Relaxed structures from a DFT study of these cases:
- the reaction C-H* + RuO4 → C-(RuO4·H)* at a full inhibitor layer of bis(dimethylamino)dimethylsilane (bound by SiMe2(NMe2)2 + H* → SiC4H12N* + C2H7N; 0.7 per nm²) on methylated amorphous SiO2 (a model of SiOCH), with 2.8 Si-CH3 and 1.4 OH per nm²
- the reaction [C4H11NSi]H* + RuO4 → [C4H11NSi]ORuO2(OH)* at a full inhibitor layer of bis(dimethylamino)dimethylsilane (bound by SiMe2(NMe2)2 + H* → SiC4H12N* + C2H7N; 0.7 per nm²) on methylated amorphous SiO2 (a model of SiOCH), with 2.8 Si-CH3 and 1.4 OH per nm²
- RuO4 adsorbed on a full inhibitor layer of bis(dimethylamino)dimethylsilane (bound by SiMe2(NMe2)2 + H* → SiC4H12N* + C2H7N; 0.7 per nm²) on methylated amorphous SiO2 (a model of SiOCH), with 2.8 Si-CH3 and 1.4 OH per nm²

They can include metastable forms and reference structures, such as a clean host or a free molecule. Learned potentials proposed many of the starting structures, and made any amorphous part.

A slab (C8H31NO60RuSi30), relaxed in r2SCAN+rVV10 with the first 34 atoms held:
131
Lattice="12.0481 0 0 -0.1842 12.0409 0 0 0 27.5" pbc="T T F"
H 6.495 8.504 6
H 1.397 2.37 6.221
H 5.891 4.253 6.189
H 11.44 11.547 6.235
O 0.269 11.591 6.618
O 0.771 2.226 6.933
O 8.161 3.645 7.092
H 10.633 4.226 7.212
Si 6.606 3.958 7.436
Si 6.571 8.685 7.449
Si 0.771 0.764 7.654
O 7.192 10.182 7.743
H 2.94 4.14 7.884
Si 9.444 3.98 8.027
O 5.941 2.668 8.148
O 7.549 7.546 8.092
O 5.076 8.57 8.086
O 2.237 0.405 8.21
O 6.488 5.182 8.481
O 9.145 0.083 8.704
O 11.695 0.874 8.784
O 9.067 5.368 8.81
O 3.884 10.753 8.875
O 9.703 2.679 8.951
Si 7.654 6.183 8.968
Si 7.948 10.878 9
Si 3.326 0.06 9.347
Si 10.2 1.178 9.301
Si 4.285 9.267 9.312
O 8.806 9.659 9.647
O 2.968 8.441 9.835
O 6.863 11.426 10.101
O 5.329 9.28 10.562
O 2.308 11.819 10.685
Si 3.015 4.305 9.331
O 3.013 5.898 9.48
O 4.474 1.164 9.663
Si 5.366 2.516 9.671
O 4.381 3.745 9.989
O 1.795 3.615 10.15
O 7.3 6.472 10.513
Si 2.851 7.029 10.592
O 6.533 2.632 10.817
O 10.323 1.083 10.902
Si 9.203 9.479 11.212
O 1.416 6.802 11.315
O 11.727 3.26 11.544
O 10.681 10.031 11.462
O 4.133 7.04 11.598
Si 1.298 3.325 11.665
O 9.015 7.967 11.725
Si 7.096 11.464 11.714
Si 10.471 2.326 11.927
O 9.044 3.151 11.872
Si 4.963 8.414 11.926
Si 7.579 2.41 12.04
Si 7.663 7.096 11.952
Si 2.006 0.308 12.127
O 7.933 0.846 12.055
O 8.184 10.355 12.098
O 1.977 1.942 12.201
O 0.309 11.86 12.31
O 6.406 7.979 12.52
O 1.681 4.576 12.655
O 5.871 11.26 12.747
Si 1.157 6.123 12.773
O 3.953 9.274 12.848
Si 11.453 10.611 12.754
O 7.974 5.95 13.024
O 0.335 9.371 13.205
O 2.733 11.641 13.263
O 10.769 1.802 13.412
O 11.691 6.134 13.358
O 7.088 2.744 13.551
H 9.258 3.881 13.679
O 1.918 7.169 13.783
O 10.436 11.216 13.882
Si 3.343 10.296 13.952
Si 1.122 8.509 14.329
Si 5.968 11.229 14.411
Si 10.34 0.676 14.492
Si 8.515 5.736 14.546
O 9.235 4.269 14.564
H 8.261 10.311 14.715
O 8.785 0.957 14.813
H 7.003 9.076 14.754
O 6.234 0.711 14.94
Si 7.403 1.833 14.908
H 2.835 2.095 14.891
Si 11.272 6.532 14.922
O 9.678 6.822 14.921
O 2.246 9.526 14.882
O 4.523 10.721 14.943
H 1.117 2.502 15.055
C 7.254 10.093 15.061
O -0.019 7.943 15.322
O 4.524 7.64 15.368
H 6.303 5.303 15.457
C 2.017 2.228 15.607
O 3.425 5.1 15.658
C 7.148 5.931 15.745
H 6.82 6.972 15.741
O 11.207 0.885 15.813
H 11.33 4.281 15.899
H 0.851 5.095 16.033
C 11.817 5.234 16.104
H 7.237 10.13 16.154
H 2.298 3.081 16.251
H 3.852 0.558 16.399
N 1.808 1.014 16.364
Ru 3.743 6.577 16.421
C 7.309 2.721 16.509
H 6.381 3.283 16.61
H 8.153 3.384 16.678
H 7.441 5.677 16.763
O 2.288 7.268 16.929
H 0.508 10.244 16.867
Si 0.246 0.639 17.014
C 2.999 0.594 17.08
H 11.591 5.539 17.129
H 7.311 1.951 17.284
H 2.68 11.638 17.502
C 0.029 10.915 17.581
H 11.042 10.588 17.702
O 4.726 6.304 17.766
H 3.254 1.288 17.898
H 11.826 2.84 18.026
C 11.814 1.807 18.381
H 0.526 10.787 18.545
H 10.808 1.592 18.749
H 0.454 1.734 19.226

A slab (C8H31NO60RuSi30), relaxed in r2SCAN+rVV10 with the first 34 atoms held:
131
Lattice="12.0481 0 0 -0.1842 12.0409 0 0 0 27.5" pbc="T T F"
H 6.495 8.504 6
H 1.397 2.37 6.221
H 5.891 4.253 6.189
H 11.44 11.547 6.235
O 0.269 11.591 6.618
O 0.771 2.226 6.933
O 8.161 3.645 7.092
H 10.633 4.226 7.212
Si 6.606 3.958 7.436
Si 6.571 8.685 7.449
Si 0.771 0.764 7.654
O 7.192 10.182 7.743
H 2.94 4.14 7.884
Si 9.444 3.98 8.027
O 5.941 2.668 8.148
O 7.549 7.546 8.092
O 5.076 8.57 8.086
O 2.237 0.405 8.21
O 6.488 5.182 8.481
O 9.145 0.083 8.704
O 11.695 0.874 8.784
O 9.067 5.368 8.81
O 3.884 10.753 8.875
O 9.703 2.679 8.951
Si 7.654 6.183 8.968
Si 7.948 10.878 9
Si 3.326 0.06 9.347
Si 10.2 1.178 9.301
Si 4.285 9.267 9.312
O 8.806 9.659 9.647
O 2.968 8.441 9.835
O 6.863 11.426 10.101
O 5.329 9.28 10.562
O 2.308 11.819 10.685
Si 3.016 4.303 9.331
O 3.017 5.897 9.473
O 4.474 1.163 9.663
Si 5.367 2.515 9.67
O 4.381 3.743 9.991
O 1.796 3.613 10.15
O 7.301 6.468 10.515
Si 2.85 7.027 10.586
O 6.535 2.632 10.812
O 10.325 1.085 10.902
Si 9.201 9.476 11.213
O 1.411 6.791 11.299
O 11.726 3.26 11.547
O 10.682 10.017 11.473
O 4.132 7.039 11.593
Si 1.297 3.323 11.665
O 9.01 7.965 11.726
Si 7.097 11.467 11.713
Si 10.47 2.326 11.929
O 9.044 3.153 11.874
Si 4.96 8.411 11.924
Si 7.58 2.412 12.037
Si 7.66 7.094 11.955
Si 1.998 0.304 12.125
O 7.937 0.848 12.052
O 8.182 10.354 12.098
O 1.973 1.938 12.205
O 0.301 11.855 12.305
O 6.402 7.978 12.52
O 1.685 4.574 12.654
O 5.87 11.269 12.746
Si 1.158 6.122 12.762
O 3.952 9.275 12.845
Si 11.45 10.607 12.763
O 7.969 5.957 13.036
O 0.338 9.377 13.232
O 2.718 11.632 13.263
O 10.767 1.802 13.414
O 11.695 6.129 13.355
O 7.079 2.747 13.544
H 9.247 3.891 13.692
O 1.928 7.168 13.759
Si 3.34 10.295 13.948
O 10.429 11.216 13.884
Si 1.135 8.491 14.331
Si 5.963 11.244 14.41
Si 10.329 0.676 14.492
O 9.211 4.271 14.58
Si 8.507 5.747 14.561
H 8.259 10.333 14.719
O 8.772 0.96 14.801
H 7.005 9.094 14.752
O 6.222 0.724 14.941
Si 7.396 1.843 14.904
Si 11.282 6.514 14.923
O 9.689 6.817 14.927
O 2.264 9.505 14.892
O 4.519 10.73 14.936
H 2.874 1.943 14.967
H 1.168 2.398 15.089
C 7.252 10.111 15.063
O 0.009 7.914 15.335
H 6.258 5.425 15.492
O 4.646 7.822 15.454
C 2.045 2.099 15.666
O 11.182 0.882 15.822
H 11.378 4.239 15.844
C 7.153 5.982 15.772
H 6.9 7.043 15.784
H 0.863 5.115 16.071
C 11.822 5.203 16.093
H 7.232 10.15 16.156
H 2.323 2.935 16.329
N 1.777 0.878 16.404
H 3.81 0.38 16.51
C 7.313 2.734 16.503
H 6.399 3.32 16.596
H 8.172 3.376 16.675
H 7.449 5.697 16.781
H 0.375 10.163 16.856
Si 0.195 0.567 17.032
O 2.414 7.214 16.975
Ru 3.994 7.81 17.011
H 11.54 5.471 17.114
C 2.929 0.412 17.156
H 7.292 1.965 17.28
H 2.577 11.442 17.534
C -0.102 10.837 17.571
O 4.021 9.366 17.659
H 10.897 10.539 17.659
H 3.166 1.066 18.013
O 4.942 6.793 17.967
H 11.852 2.771 18.063
C 11.794 1.735 18.408
H 0.366 10.68 18.546
H 10.777 1.559 18.77
H 0.427 1.625 19.256

A slab (C8H31NO60RuSi30), relaxed in r2SCAN+rVV10 with the first 34 atoms held:
131
Lattice="12.0481 0 0 -0.1842 12.0409 0 0 0 27.5" pbc="T T F"
H 6.495 8.504 6
H 1.397 2.37 6.221
H 5.891 4.253 6.189
H 11.44 11.547 6.235
O 0.269 11.591 6.618
O 0.771 2.226 6.933
O 8.161 3.645 7.092
H 10.633 4.226 7.212
Si 6.606 3.958 7.436
Si 6.571 8.685 7.449
Si 0.771 0.764 7.654
O 7.192 10.182 7.743
H 2.94 4.14 7.884
Si 9.444 3.98 8.027
O 5.941 2.668 8.148
O 7.549 7.546 8.092
O 5.076 8.57 8.086
O 2.237 0.405 8.21
O 6.488 5.182 8.481
O 9.145 0.083 8.704
O 11.695 0.874 8.784
O 9.067 5.368 8.81
O 3.884 10.753 8.875
O 9.703 2.679 8.951
Si 7.654 6.183 8.968
Si 7.948 10.878 9
Si 3.326 0.06 9.347
Si 10.2 1.178 9.301
Si 4.285 9.267 9.312
O 8.806 9.659 9.647
O 2.968 8.441 9.835
O 6.863 11.426 10.101
O 5.329 9.28 10.562
O 2.308 11.819 10.685
Si 3.015 4.302 9.33
O 3.015 5.896 9.471
O 4.473 1.164 9.663
Si 5.366 2.515 9.669
O 4.381 3.745 9.99
O 1.798 3.607 10.15
O 7.303 6.465 10.517
Si 2.851 7.026 10.584
O 6.534 2.634 10.81
O 10.323 1.086 10.902
Si 9.2 9.478 11.214
O 1.411 6.794 11.296
O 11.726 3.262 11.543
O 10.68 10.019 11.481
O 4.133 7.036 11.591
Si 1.297 3.321 11.665
O 9.011 7.966 11.725
Si 7.095 11.468 11.713
Si 10.468 2.33 11.926
O 9.042 3.156 11.87
Si 4.962 8.409 11.922
Si 7.578 2.414 12.035
Si 7.663 7.092 11.957
Si 1.996 0.302 12.125
O 7.934 0.85 12.051
O 8.181 10.356 12.099
O 1.969 1.936 12.21
O 0.3 11.85 12.309
O 6.403 7.975 12.52
O 1.687 4.574 12.649
O 5.868 11.27 12.744
Si 1.16 6.122 12.758
O 3.954 9.272 12.844
Si 11.446 10.608 12.773
O 7.979 5.959 13.04
O 11.697 6.128 13.349
O 0.324 9.374 13.252
O 2.715 11.626 13.262
O 10.763 1.808 13.411
O 7.074 2.753 13.54
H 9.241 3.883 13.694
O 1.929 7.168 13.756
Si 3.339 10.289 13.947
O 10.427 11.225 13.893
Si 1.135 8.486 14.339
Si 5.96 11.249 14.409
Si 10.321 0.688 14.492
O 9.207 4.261 14.583
Si 8.514 5.742 14.566
H 7 9.099 14.746
H 8.255 10.337 14.736
O 8.762 0.966 14.797
O 6.214 0.73 14.936
Si 7.387 1.849 14.902
Si 11.296 6.496 14.925
O 9.704 6.801 14.94
O 2.266 9.501 14.894
O 4.515 10.731 14.935
C 7.244 10.114 15.067
H 3.009 1.546 15.216
H 1.349 2.164 15.201
O 0.019 7.895 15.347
O 4.629 7.778 15.43
H 6.257 5.454 15.492
O 11.174 0.914 15.819
C 2.146 1.789 15.846
H 11.432 4.2 15.795
C 7.162 5.991 15.776
H 6.929 7.057 15.795
H 0.896 5.103 16.05
C 11.853 5.167 16.069
H 7.212 10.144 16.159
H 2.449 2.6 16.526
C 7.298 2.741 16.501
N 1.704 0.606 16.564
H 6.403 3.358 16.577
H 8.174 3.356 16.69
H 7.451 5.695 16.784
H 11.835 10.049 16.84
H 3.454 11.864 16.776
O 2.409 7.285 17.019
Ru 4.024 7.778 17.006
Si 0.062 0.477 17.092
H 11.561 5.402 17.095
H 7.235 1.974 17.277
C 2.748 0.017 17.379
C 11.551 10.776 17.604
O 4.171 9.319 17.674
H 10.476 10.673 17.774
H 2.236 11.104 17.794
O 4.934 6.688 17.919
H 11.914 2.713 18.115
H 3.049 0.67 18.214
C 11.72 1.69 18.449
H 0.004 10.5 18.534
H 10.67 1.631 18.748
H 0.283 1.505 19.335

A slab (C8H31NO56Si30), relaxed in r2SCAN+rVV10 with the first 34 atoms held:
126
Lattice="12.0481 0 0 -0.1842 12.0409 0 0 0 27.5" pbc="T T F"
H 6.495 8.504 6
H 1.397 2.37 6.221
H 5.891 4.253 6.189
H 11.44 11.547 6.235
O 0.269 11.591 6.618
O 0.771 2.226 6.933
O 8.161 3.645 7.092
H 10.633 4.226 7.212
Si 6.606 3.958 7.436
Si 6.571 8.685 7.449
Si 0.771 0.764 7.654
O 7.192 10.182 7.743
H 2.94 4.14 7.884
Si 9.444 3.98 8.027
O 5.941 2.668 8.148
O 7.549 7.546 8.092
O 5.076 8.57 8.086
O 2.237 0.405 8.21
O 6.488 5.182 8.481
O 9.145 0.083 8.704
O 11.695 0.874 8.784
O 9.067 5.368 8.81
O 3.884 10.753 8.875
O 9.703 2.679 8.951
Si 7.654 6.183 8.968
Si 7.948 10.878 9
Si 3.326 0.06 9.347
Si 10.2 1.178 9.301
Si 4.285 9.267 9.312
O 8.806 9.659 9.647
O 2.968 8.441 9.835
O 6.863 11.426 10.101
O 5.329 9.28 10.562
O 2.308 11.819 10.685
Si 3.013 4.301 9.33
O 3.008 5.895 9.468
O 4.473 1.164 9.663
Si 5.365 2.516 9.669
O 4.381 3.746 9.989
O 1.798 3.604 10.15
O 7.305 6.468 10.515
Si 2.849 7.024 10.582
O 6.535 2.635 10.808
O 10.325 1.087 10.904
Si 9.207 9.486 11.213
O 1.41 6.789 11.299
O 11.729 3.258 11.547
O 10.683 10.035 11.485
O 4.137 7.031 11.581
Si 1.3 3.314 11.666
O 9.019 7.972 11.72
Si 7.095 11.468 11.713
Si 10.468 2.331 11.93
O 9.041 3.156 11.875
Si 7.673 7.098 11.95
Si 4.967 8.402 11.918
Si 7.576 2.415 12.035
Si 2.014 0.294 12.136
O 7.931 0.851 12.053
O 8.182 10.357 12.097
O 1.976 1.929 12.206
O 0.325 11.834 12.344
O 6.408 7.971 12.518
O 1.689 4.568 12.651
O 5.868 11.263 12.743
Si 1.161 6.116 12.762
Si 11.443 10.607 12.791
O 3.967 9.247 12.863
O 7.995 5.966 13.031
O 0.285 9.35 13.278
O 2.759 11.622 13.256
O 10.763 1.812 13.418
O 11.703 6.117 13.371
O 7.064 2.755 13.537
H 9.217 3.896 13.733
O 1.935 7.165 13.751
O 10.42 11.236 13.9
Si 3.355 10.28 13.957
Si 1.14 8.478 14.345
Si 5.972 11.239 14.406
Si 10.317 0.698 14.504
O 9.172 4.285 14.617
Si 8.498 5.775 14.569
H 7.068 9.113 14.724
H 8.289 10.379 14.71
O 8.756 0.984 14.799
O 6.208 0.723 14.932
Si 7.373 1.852 14.9
H 2.843 2.065 14.934
Si 11.291 6.492 14.941
O 9.701 6.821 14.945
O 2.266 9.499 14.885
O 4.546 10.687 14.946
C 7.287 10.132 15.05
H 1.127 2.469 15.071
H 6.234 5.444 15.435
O 0.057 7.863 15.38
C 2.008 2.157 15.636
C 7.099 6.041 15.728
H 6.804 7.092 15.702
O 11.144 0.918 15.845
H 11.365 4.199 15.829
H 0.836 5.071 16.119
C 11.796 5.161 16.105
H 7.266 10.154 16.142
N 1.767 0.881 16.292
H 2.26 2.96 16.349
H 3.822 0.49 16.402
C 7.261 2.752 16.494
H 6.349 3.346 16.558
H 8.12 3.39 16.682
H 7.361 5.796 16.757
H 0.253 10.185 16.803
C 2.936 0.434 17.038
Si 0.219 0.604 17.002
H 11.474 5.408 17.119
H 7.212 1.991 17.276
H 2.635 11.435 17.346
C -0.098 10.883 17.564
H 10.906 10.643 17.781
H 3.131 1.046 17.935
H 11.923 2.817 18.046
C 11.889 1.783 18.395
H 0.475 10.7 18.476
H 10.896 1.607 18.816
H 0.568 1.68 19.205

A slab (C8H31NO56Si30), relaxed in r2SCAN+rVV10 with the first 34 atoms held:
126
Lattice="12.0481 0 0 -0.1842 12.0409 0 0 0 27.5" pbc="T T F"
H 6.495 8.504 6
H 1.397 2.37 6.221
H 5.891 4.253 6.189
H 11.44 11.547 6.235
O 0.269 11.591 6.618
O 0.771 2.226 6.933
O 8.161 3.645 7.092
H 10.633 4.226 7.212
Si 6.606 3.958 7.436
Si 6.571 8.685 7.449
Si 0.771 0.764 7.654
O 7.192 10.182 7.743
H 2.94 4.14 7.884
Si 9.444 3.98 8.027
O 5.941 2.668 8.148
O 7.549 7.546 8.092
O 5.076 8.57 8.086
O 2.237 0.405 8.21
O 6.488 5.182 8.481
O 9.145 0.083 8.704
O 11.695 0.874 8.784
O 9.067 5.368 8.81
O 3.884 10.753 8.875
O 9.703 2.679 8.951
Si 7.654 6.183 8.968
Si 7.948 10.878 9
Si 3.326 0.06 9.347
Si 10.2 1.178 9.301
Si 4.285 9.267 9.312
O 8.806 9.659 9.647
O 2.968 8.441 9.835
O 6.863 11.426 10.101
O 5.329 9.28 10.562
O 2.308 11.819 10.685
Si 3.013 4.301 9.33
O 3.01 5.896 9.468
O 4.473 1.164 9.662
Si 5.365 2.516 9.669
O 4.381 3.745 9.989
O 1.797 3.607 10.15
O 7.305 6.468 10.515
Si 2.849 7.024 10.583
O 6.535 2.634 10.809
O 10.324 1.088 10.904
Si 9.207 9.485 11.213
O 1.41 6.789 11.299
O 11.728 3.259 11.546
O 10.684 10.035 11.483
O 4.137 7.031 11.582
Si 1.299 3.316 11.665
O 9.02 7.971 11.72
Si 7.095 11.467 11.713
Si 10.467 2.331 11.931
O 9.04 3.155 11.876
Si 7.673 7.097 11.95
Si 4.966 8.403 11.918
Si 7.576 2.414 12.036
Si 2.014 0.295 12.135
O 7.93 0.85 12.056
O 8.183 10.357 12.097
O 1.975 1.93 12.203
O 0.324 11.835 12.342
O 6.408 7.971 12.517
O 1.688 4.569 12.651
O 5.869 11.258 12.743
Si 1.16 6.117 12.762
Si 11.441 10.608 12.789
O 3.966 9.247 12.862
O 7.995 5.965 13.03
O 0.284 9.352 13.277
O 2.759 11.623 13.255
O 10.764 1.814 13.419
O 11.701 6.119 13.372
O 7.065 2.755 13.538
H 9.215 3.896 13.742
O 1.933 7.167 13.75
O 10.416 11.238 13.896
Si 3.355 10.281 13.957
Si 1.138 8.48 14.344
Si 5.973 11.235 14.407
Si 10.321 0.698 14.506
O 9.168 4.288 14.624
Si 8.495 5.778 14.57
H 7.084 9.111 14.705
H 8.292 10.387 14.73
O 8.762 0.992 14.808
O 6.213 0.719 14.929
Si 7.373 1.852 14.902
H 2.823 2.108 14.894
Si 11.289 6.496 14.942
O 9.698 6.825 14.944
O 2.265 9.501 14.882
O 4.545 10.687 14.945
H 1.1 2.479 15.03
C 7.287 10.126 15.05
H 6.231 5.448 15.434
O 0.056 7.867 15.379
C 1.99 2.203 15.598
C 7.094 6.049 15.725
H 6.797 7.099 15.693
O 11.161 0.908 15.841
H 11.366 4.203 15.833
H 0.834 5.081 16.125
C 11.793 5.167 16.108
H 7.25 10.129 16.143
N 1.783 0.946 16.298
H 2.23 3.033 16.283
H 3.836 0.524 16.383
C 7.241 2.755 16.492
H 6.327 3.347 16.542
H 8.096 3.397 16.689
H 7.355 5.81 16.757
H 0.403 10.217 16.808
Si 0.242 0.621 17
C 2.969 0.555 17.047
H 11.469 5.416 17.121
H 7.183 1.997 17.277
H 2.66 11.598 17.47
C -0.016 10.893 17.555
H 10.995 10.598 17.729
H 3.201 1.255 17.866
H 11.864 2.815 18.059
C 11.865 1.777 18.398
H 0.53 10.738 18.489
H 10.876 1.561 18.809
H 0.54 1.693 19.213

A slab (C8H31NO60RuSi30), relaxed in r2SCAN+rVV10 with the first 34 atoms held:
131
Lattice="12.0481 0 0 -0.1842 12.0409 0 0 0 27.5" pbc="T T F"
H 6.495 8.504 6
H 1.397 2.37 6.221
H 5.891 4.253 6.189
H 11.44 11.547 6.235
O 0.269 11.591 6.618
O 0.771 2.226 6.933
O 8.161 3.645 7.092
H 10.633 4.226 7.212
Si 6.606 3.958 7.436
Si 6.571 8.685 7.449
Si 0.771 0.764 7.654
O 7.192 10.182 7.743
H 2.94 4.14 7.884
Si 9.444 3.98 8.027
O 5.941 2.668 8.148
O 7.549 7.546 8.092
O 5.076 8.57 8.086
O 2.237 0.405 8.21
O 6.488 5.182 8.481
O 9.145 0.083 8.704
O 11.695 0.874 8.784
O 9.067 5.368 8.81
O 3.884 10.753 8.875
O 9.703 2.679 8.951
Si 7.654 6.183 8.968
Si 7.948 10.878 9
Si 3.326 0.06 9.347
Si 10.2 1.178 9.301
Si 4.285 9.267 9.312
O 8.806 9.659 9.647
O 2.968 8.441 9.835
O 6.863 11.426 10.101
O 5.329 9.28 10.562
O 2.308 11.819 10.685
Si 3.009 4.297 9.331
O 3.002 5.892 9.468
O 4.474 1.164 9.663
Si 5.364 2.518 9.669
O 4.38 3.748 9.988
O 1.8 3.591 10.151
O 7.307 6.469 10.517
Si 2.846 7.023 10.581
O 6.535 2.64 10.805
O 10.321 1.083 10.903
Si 9.206 9.484 11.215
O 1.408 6.791 11.297
O 11.73 3.249 11.548
O 10.683 10.027 11.495
O 4.139 7.028 11.577
Si 1.301 3.309 11.669
O 9.017 7.973 11.724
Si 7.1 11.478 11.705
Si 10.465 2.327 11.931
O 9.042 3.159 11.866
Si 4.972 8.395 11.914
Si 7.575 2.429 12.034
Si 7.675 7.091 11.956
Si 2.008 0.29 12.137
O 7.923 0.86 12.052
O 8.177 10.36 12.097
O 1.973 1.924 12.218
O 0.322 11.825 12.349
O 6.413 7.973 12.522
O 1.691 4.568 12.643
O 5.859 11.272 12.726
Si 1.159 6.113 12.76
Si 11.436 10.602 12.806
O 3.98 9.243 12.865
O 7.998 5.961 13.036
O 0.28 9.353 13.308
O 2.755 11.61 13.255
O 10.748 1.807 13.418
O 11.701 6.113 13.366
O 7.06 2.775 13.532
H 9.238 3.9 13.73
O 1.935 7.163 13.745
Si 3.341 10.265 13.95
O 10.397 11.232 13.897
Si 1.137 8.463 14.361
Si 5.944 11.304 14.376
Si 10.291 0.695 14.505
H 8.246 10.333 14.532
O 9.167 4.27 14.619
Si 8.495 5.763 14.581
O 8.721 0.972 14.768
O 6.166 0.771 14.91
Si 7.365 1.878 14.901
Si 11.294 6.464 14.947
O 9.706 6.804 14.948
H 7.023 9.153 14.938
O 2.282 9.474 14.889
O 4.546 10.69 14.938
C 7.3 10.207 15.063
H 1.398 2.042 15.383
O 0.064 7.834 15.392
H 3.028 1.357 15.457
H 6.251 5.379 15.46
C 7.092 6.018 15.732
H 6.746 7.052 15.681
O 11.123 0.927 15.838
H 11.411 4.149 15.774
C 2.131 1.576 16.046
H 0.86 5.049 16.099
C 11.817 5.113 16.079
H 5.184 9.431 16.249
O 7.581 10.536 16.433
C 7.269 2.738 16.513
N 1.592 0.347 16.612
H 6.353 3.321 16.609
H 8.125 3.377 16.709
H 11.508 9.942 16.747
H 2.414 2.312 16.816
H 7.365 5.826 16.77
H 3.304 11.543 16.932
Si 11.988 0.342 17.116
H 11.483 5.324 17.098
O 5.409 8.925 17.05
H 7.237 1.951 17.271
C 11.239 10.664 17.521
C 2.374 11.723 17.477
H 10.149 10.659 17.606
H 1.993 10.754 17.803
Ru 6.91 9.627 17.931
H 11.911 2.543 18.229
O 8.008 8.391 18.227
H 2.812 0.276 18.369
C 11.648 1.521 18.514
H 11.642 10.305 18.47
H 10.592 1.516 18.794
O 6.325 10.746 19.036
H 0.18 1.264 19.403

A slab (C8H31NO56Si30), relaxed in r2SCAN+rVV10 with the first 34 atoms held:
126
Lattice="12.0481 0 0 -0.1842 12.0409 0 0 0 27.5" pbc="T T F"
H 6.495 8.504 6
H 1.397 2.37 6.221
H 5.891 4.253 6.189
H 11.44 11.547 6.235
O 0.269 11.591 6.618
O 0.771 2.226 6.933
O 8.161 3.645 7.092
H 10.633 4.226 7.212
Si 6.606 3.958 7.436
Si 6.571 8.685 7.449
Si 0.771 0.764 7.654
O 7.192 10.182 7.743
H 2.94 4.14 7.884
Si 9.444 3.98 8.027
O 5.941 2.668 8.148
O 7.549 7.546 8.092
O 5.076 8.57 8.086
O 2.237 0.405 8.21
O 6.488 5.182 8.481
O 9.145 0.083 8.704
O 11.695 0.874 8.784
O 9.067 5.368 8.81
O 3.884 10.753 8.875
O 9.703 2.679 8.951
Si 7.654 6.183 8.968
Si 7.948 10.878 9
Si 3.326 0.06 9.347
Si 10.2 1.178 9.301
Si 4.285 9.267 9.312
O 8.806 9.659 9.647
O 2.968 8.441 9.835
O 6.863 11.426 10.101
O 5.329 9.28 10.562
O 2.308 11.819 10.685
Si 3.015 4.298 9.33
O 3.008 5.892 9.468
O 4.472 1.165 9.662
Si 5.365 2.515 9.668
O 4.384 3.747 9.988
O 1.804 3.593 10.149
O 7.307 6.461 10.517
Si 2.848 7.023 10.58
O 6.533 2.63 10.808
O 10.323 1.088 10.903
Si 9.202 9.484 11.215
O 1.405 6.791 11.289
O 11.726 3.262 11.533
O 10.679 10.029 11.494
O 4.134 7.031 11.582
Si 1.298 3.311 11.664
O 9.019 7.969 11.718
Si 7.093 11.47 11.714
Si 10.464 2.339 11.92
O 9.037 3.161 11.863
Si 4.969 8.399 11.917
Si 7.577 2.415 12.033
Si 7.676 7.092 11.952
Si 2.004 0.29 12.134
O 7.934 0.851 12.057
O 8.174 10.353 12.098
O 1.963 1.925 12.217
O 0.314 11.828 12.337
O 6.409 7.963 12.517
O 1.685 4.57 12.642
O 5.863 11.274 12.743
Si 1.156 6.117 12.75
Si 11.432 10.607 12.801
O 3.981 9.247 12.869
O 8.007 5.967 13.037
O 0.267 9.354 13.31
O 2.737 11.608 13.257
O 10.756 1.828 13.409
O 11.696 6.12 13.357
O 7.068 2.76 13.535
H 9.215 3.887 13.742
O 1.929 7.164 13.738
O 10.405 11.249 13.898
Si 3.351 10.274 13.958
Si 1.138 8.469 14.354
Si 5.961 11.253 14.408
Si 10.32 0.716 14.498
O 9.166 4.274 14.626
Si 8.504 5.77 14.578
H 7.065 9.123 14.694
H 8.275 10.398 14.737
O 8.764 1.003 14.818
O 6.213 0.734 14.933
Si 7.375 1.865 14.904
Si 11.306 6.464 14.94
O 2.276 9.479 14.884
O 4.528 10.716 14.948
O 9.717 6.798 14.968
C 7.268 10.134 15.05
H 6.231 5.466 15.433
O 0.07 7.834 15.394
H 1.586 1.937 15.522
H 3.136 1.093 15.62
H 11.426 4.142 15.746
C 7.101 6.052 15.729
H 6.82 7.107 15.7
O 11.197 0.946 15.809
H 0.883 5.032 16.058
C 11.84 5.101 16.056
H 7.225 10.128 16.142
C 2.251 1.389 16.192
C 7.245 2.768 16.495
H 6.336 3.368 16.545
N 1.58 0.211 16.722
H 8.104 3.401 16.695
H 7.356 5.806 16.76
H 11.344 9.945 16.774
H 2.586 2.078 16.985
H 3.173 11.18 17.025
Si 11.959 0.326 17.129
H 11.522 5.3 17.082
H 7.178 2.009 17.279
C 11.086 10.69 17.53
H 9.995 10.751 17.577
C 2.27 11.46 17.572
H 1.772 10.539 17.878
H 12.001 2.532 18.232
C 11.619 1.543 18.498
H 11.429 10.32 18.499
H 2.584 12.002 18.479
H 10.547 1.644 18.688
H 0.05 1.24 19.432
